Relaxed crystal structures

Na3Co(CO3)2Cl (Fd-3), relaxed in r2SCAN+U:
{"group": "Fd-3", "origin": 2, "cell": {"a": 13.992}, "sites": [["Na", "48f", 0.4007, 0.125, 0.125], ["Co", "16c", 0, 0, 0], ["C", "32e", 0.2175, 0.2175, 0.2175], ["O", "96g", 0.017, 0.1027, 0.2748], ["Cl", "16d", 0.5, 0.5, 0.5]]}

NaCo2O4 (Pmmn), relaxed in r2SCAN+U:
{"group": "Pmmn", "origin": 2, "cell": {"a": 5.625, "b": 11.051, "c": 4.845}, "sites": [["Co", "4c", 0, 0, 0], ["Co", "4e", 0.25, -0.0026, 0.4985], ["O", "8g", 0.0014, 0.0892, 0.3292], ["O", "4e", 0.25, 0.0857, 0.8333], ["O", "4e", 0.25, 0.9118, 0.1599], ["Na", "2a", 0.25, 0.25, 0.5178], ["Na", "2b", 0.25, 0.75, 0.8446]]}

Na12Co4O(CO3)8Cl3 (P-1), relaxed in r2SCAN+U:
{"group": "P-1", "cell": {"a": 9.767, "b": 9.78, "c": 9.858, "alpha": 90.27, "beta": 119.52, "gamma": 119.56}, "sites": [["Na", "2i", 0.1856, 0.5942, 0.8585], ["Na", "2i", 0.2368, 0.4098, 0.1454], ["Na", "2i", 0.2502, 0.8418, 0.151], ["Na", "2i", 0.2501, 0.8443, 0.6009], ["Na", "2i", 0.2535, 0.4043, 0.6021], ["Na", "2i", 0.3018, 0.1491, 0.398], ["Co", "1a", 0, 0, 0], ["Co", "1b", 0, 0, 0.5], ["Co", "1d", 0.5, 0, 0], ["Co", "1e", 0.5, 0.5, 0], ["C", "2i", 0.0632, 0.2222, 0.7822], ["C", "2i", 0.0627, 0.8457, 0.7824], ["C", "2i", 0.4313, 0.2169, 0.1475], ["C", "2i", 0.4342, 0.2151, 0.7805], ["O", "1c", 0, 0.5, 0], ["O", "2i", 0.0249, 0.194, 0.891], ["O", "2i", 0.0342, 0.8444, 0.6405], ["O", "2i", 0.0467, 0.8898, 0.3595], ["O", "2i", 0.0543, 0.1564, 0.1904], ["O", "2i", 0.2018, 0.8409, 0.8948], ["O", "2i", 0.2059, 0.3657, 0.813], ["O", "2i", 0.2926, 0.0985, 0.1497], ["O", "2i", 0.2939, 0.1885, 0.6391], ["O", "2i", 0.4465, 0.8033, 0.849], ["O", "2i", 0.4496, 0.6413, 0.1081], ["O", "2i", 0.4514, 0.3571, 0.1482], ["O", "2i", 0.4636, 0.1004, 0.8076], ["Cl", "1f", 0.5, 0, 0.5], ["Cl", "1g", 0, 0.5, 0.5], ["Cl", "1h", 0.5, 0.5, 0.5]]}

Na6Co4O9Cl (Cm), relaxed in r2SCAN+U:
{"group": "Cm", "cell": {"a": 17.785, "b": 5.786, "c": 10.02, "beta": 100.93}, "sites": [["Na", "2a", 0.1435, 0, 0.7268], ["Na", "2a", 0.3556, 0, 0.7949], ["Na", "2a", 0.6455, 0, 0.2244], ["Na", "2a", 0.8508, 0, 0.2927], ["Na", "4b", 0.1434, 0.2377, 0.9611], ["Na", "4b", 0.1481, 0.2657, 0.4573], ["Na", "4b", 0.3497, 0.2631, 0.5283], ["Na", "4b", 0.354, 0.2391, 0.028], ["Co", "2a", 0, 0, 0.4996], ["Co", "2a", 0.4987, 0, 0.4996], ["Co", "2a", 0.5, 0, 0], ["Co", "2a", 0.9988, 0, 0.0002], ["Co", "4b", 0.4986, 0.2487, 0.7495], ["Co", "4b", 0.4987, 0.2499, 0.2486], ["Cl", "2a", 0.2477, 0, 0.593], ["Cl", "2a", 0.7482, 0, 0.0803], ["O", "2a", 0.0541, 0, 0.8512], ["O", "2a", 0.055, 0, 0.3549], ["O", "2a", 0.2498, 0, 0.9154], ["O", "2a", 0.4417, 0, 0.6462], ["O", "2a", 0.443, 0, 0.1472], ["O", "2a", 0.5542, 0, 0.3517], ["O", "2a", 0.5554, 0, 0.851], ["O", "2a", 0.7501, 0, 0.4148], ["O", "2a", 0.9417, 0, 0.1476], ["O", "2a", 0.9437, 0, 0.6433], ["O", "4b", 0.0551, 0.2471, 0.5992], ["O", "4b", 0.0555, 0.2502, 0.103], ["O", "4b", 0.4436, 0.2495, 0.897], ["O", "4b", 0.4436, 0.2541, 0.3999]]}

Na3CoO(CO3)2 (P-1), relaxed in r2SCAN+U:
{"group": "P-1", "cell": {"a": 4.9, "b": 4.939, "c": 7.25, "alpha": 90.85, "beta": 91.21, "gamma": 118.52}, "sites": [["Na", "1a", 0, 0, 0], ["Na", "2i", 0.3475, 0.741, 0.7271], ["Co", "1b", 0, 0, 0.5], ["C", "2i", 0.3438, 0.6095, 0.3295], ["O", "1d", 0.5, 0, 0], ["O", "2i", 0.1668, 0.3207, 0.285], ["O", "2i", 0.229, 0.776, 0.3888], ["O", "2i", 0.3601, 0.2767, 0.6865]]}

Na15Co7O(CO3)14 (P-1), relaxed in r2SCAN+U:
{"group": "P-1", "cell": {"a": 4.933, "b": 4.942, "c": 40.062, "alpha": 90.5, "beta": 89.91, "gamma": 119.87}, "sites": [["Co", "1a", 0, 0, 0], ["Co", "2i", 0.338, 0.6774, 0.1356], ["Co", "2i", 0.6734, 0.3558, 0.2714], ["Co", "2i", 0.0115, 0.0533, 0.4077], ["Na", "1b", 0, 0, 0.5], ["Na", "2i", 0.336, 0.6728, 0.0565], ["Na", "2i", 0.0023, 0.0078, 0.0792], ["Na", "2i", 0.6737, 0.3469, 0.1921], ["Na", "2i", 0.3398, 0.6821, 0.2148], ["Na", "2i", 0.0071, 0.0297, 0.3274], ["Na", "2i", 0.6703, 0.361, 0.3514], ["Na", "2i", 0.3524, 0.7515, 0.451], ["C", "2i", 0.6677, 0.3366, 0.0309], ["C", "2i", 0.671, 0.344, 0.1045], ["C", "2i", 0.005, 0.0108, 0.1668], ["C", "2i", 0.0082, 0.0179, 0.2402], ["C", "2i", 0.3374, 0.6942, 0.3024], ["C", "2i", 0.3452, 0.6996, 0.3755], ["C", "2i", 0.673, 0.4117, 0.4389], ["O", "1f", 0.5, 0, 0.5], ["O", "2i", 0.3831, 0.2803, 0.0315], ["O", "2i", 0.7247, 0.109, 0.0315], ["O", "2i", 0.8953, 0.6205, 0.0316], ["O", "2i", 0.9582, 0.408, 0.1038], ["O", "2i", 0.6077, 0.5674, 0.1038], ["O", "2i", 0.4479, 0.0584, 0.1037], ["O", "2i", 0.7177, 0.9465, 0.1674], ["O", "2i", 0.0686, 0.7876, 0.1674], ["O", "2i", 0.2279, 0.2965, 0.1676], ["O", "2i", 0.2951, 0.0809, 0.2395], ["O", "2i", 0.9448, 0.2408, 0.2395], ["O", "2i", 0.786, 0.7314, 0.2394], ["O", "2i", 0.0504, 0.6305, 0.3031], ["O", "2i", 0.402, 0.4724, 0.3028], ["O", "2i", 0.5586, 0.9817, 0.3038], ["O", "2i", 0.634, 0.7692, 0.3754], ["O", "2i", 0.2729, 0.9161, 0.3769], ["O", "2i", 0.1291, 0.4116, 0.3727], ["O", "2i", 0.8693, 0.7059, 0.444], ["O", "2i", 0.771, 0.2195, 0.4348], ["O", "2i", 0.3792, 0.3182, 0.4397]]}

Na3CoO(CO3)2 (P-1), relaxed in HSE06:
{"group": "P-1", "cell": {"a": 4.937, "b": 4.956, "c": 7.598, "alpha": 94.45, "beta": 91.25, "gamma": 118.69}, "sites": [["Na", "1a", 0, 0, 0], ["Na", "2i", 0.3625, 0.7662, 0.7207], ["Co", "1b", 0, 0, 0.5], ["C", "2i", 0.3299, 0.5913, 0.3371], ["O", "1d", 0.5, 0, 0], ["O", "2i", 0.148, 0.2989, 0.2948], ["O", "2i", 0.2217, 0.7689, 0.3855], ["O", "2i", 0.3784, 0.3031, 0.6727]]}

Na3CoO(CO3)2 (P1), relaxed in r2SCAN+U:
{"group": "P1", "cell": {"a": 4.924, "b": 5.05, "c": 8.126, "alpha": 102.16, "beta": 89.2, "gamma": 118.88}, "sites": [["Co", "1a", 0.364, 0.763, 0.283], ["Na", "1a", -0.0474, -0.0629, 0.0086], ["Na", "1a", 0.9105, 0.7367, 0.6148], ["Na", "1a", 0.5672, 0.1243, 0.7769], ["C", "1a", 0.649, 0.3773, 0.1946], ["C", "1a", 0.2615, 0.4905, 0.8118], ["O", "1a", 0.3874, 0.8432, 0.4955], ["O", "1a", 0.9098, 0.6315, 0.2164], ["O", "1a", 0.6387, 0.1138, 0.1817], ["O", "1a", 0.3914, 0.3839, 0.1822], ["O", "1a", 0.0647, 0.1986, 0.7907], ["O", "1a", 0.1683, 0.6907, 0.845], ["O", "1a", 0.5519, 0.579, 0.8002]]}
